Relaxed point defects in ZnInAsSe (R3m)

Each is one defect in a periodic cell, named by the atoms that it adds and removes. Nearby atoms may have rearranged, and its site needn't be the most stable one. Unless it was free, the lattice is the bulk crystal's, which may come from another functional.

One interstitial Zn atom (As24In24Se24Zn25, charge +2), relaxed in r2SCAN+rVV10:
97
Lattice="12.519 7.2278 0 12.519 -7.2278 0 -4.173 4.8185 -13.5197" pbc="T T T"
Zn 14.6 1.202 -13.514
Zn -0.016 4.792 -13.516
Zn 12.509 4.832 -13.512
Zn 16.7 4.831 -13.514
As 8.34 -2.414 -11.109
As 2.071 1.193 -11.116
As 6.25 1.16 -11.12
As 10.431 1.197 -11.109
As 14.594 1.201 -11.104
As -0.016 4.815 -11.105
As 4.131 4.834 -11.114
As 8.365 4.834 -11.12
As 12.514 4.818 -11.101
As 16.683 4.812 -11.104
As 6.253 8.437 -11.112
As 10.428 8.43 -11.107
In 6.252 3.606 -10.403
In 4.151 -0.009 -10.216
In 8.355 -0.01 -10.217
In 12.516 -0.008 -10.205
In -2.096 3.606 -10.207
In 2.065 3.596 -10.224
In 10.436 3.601 -10.22
In 14.599 3.61 -10.207
In 18.776 3.616 -10.211
In 4.173 7.241 -10.214
In 8.339 7.239 -10.217
In 12.51 7.224 -10.205
Se 10.428 -3.62 -7.554
Se 4.165 -0.016 -7.557
Se 8.341 -0.023 -7.559
Se 12.511 -0.002 -7.551
Se 16.671 0.008 -7.555
Se 2.067 3.614 -7.564
Se 6.259 3.615 -7.611
Se 10.441 3.615 -7.56
Se 14.603 3.611 -7.553
Se 18.777 3.608 -7.555
Se 8.354 7.233 -7.557
Se 12.515 7.223 -7.55
Zn 6.252 -1.218 -6.795
Zn 10.434 -1.217 -6.787
Zn 14.592 -1.208 -6.794
Zn -0.012 2.399 -6.788
Zn 4.086 2.362 -6.823
Zn 8.427 2.354 -6.815
Zn 12.524 2.405 -6.783
Zn 16.691 2.418 -6.784
Zn 20.863 2.415 -6.784
Zn 10.434 6.024 -6.79
Zn 14.594 6.013 -6.783
Zn 6.253 6.121 -6.814
Zn 6.254 3.614 -5.103
As 12.524 -4.792 -4.367
As 6.253 -1.261 -4.375
As 10.399 -1.215 -4.366
As 14.551 -1.182 -4.374
As 12.51 2.438 -4.362
As 16.669 2.386 -4.363
As 20.882 2.384 -4.364
As 10.473 6.042 -4.372
As 14.632 6.017 -4.362
As 18.769 -1.217 -4.334
As 4.179 2.42 -4.343
As 8.331 2.408 -4.335
In 8.34 -2.44 -3.432
In 12.492 -2.397 -3.429
In 16.581 -2.348 -3.359
In 6.255 1.081 -3.368
In 2.013 1.162 -3.417
In 10.509 1.158 -3.423
In 14.579 1.212 -3.431
In 22.977 1.209 -3.434
In 18.779 1.289 -3.415
In 12.542 4.835 -3.424
In 16.692 4.788 -3.426
In 8.444 4.872 -3.363
Se 8.338 -2.424 -0.794
Se 12.508 -2.411 -0.793
Se 16.681 -2.41 -0.753
Se 2.09 1.202 -0.795
Se 6.248 1.196 -0.76
Se 10.419 1.202 -0.795
Se 14.601 1.204 -0.798
Se 18.776 1.188 -0.793
Se 22.955 1.196 -0.799
Se 8.345 4.818 -0.756
Se 12.522 4.819 -0.791
Se 16.686 4.804 -0.793
Zn 10.426 -3.629 -0.021
Zn 14.583 -3.623 0
Zn 8.342 -0.02 -0.011
Zn 12.522 -0.002 -0.02
Zn 10.445 3.612 -0.003
Zn 14.601 3.608 -0.001
Zn 18.77 3.606 -0.01
Zn 12.514 7.222 -0.003
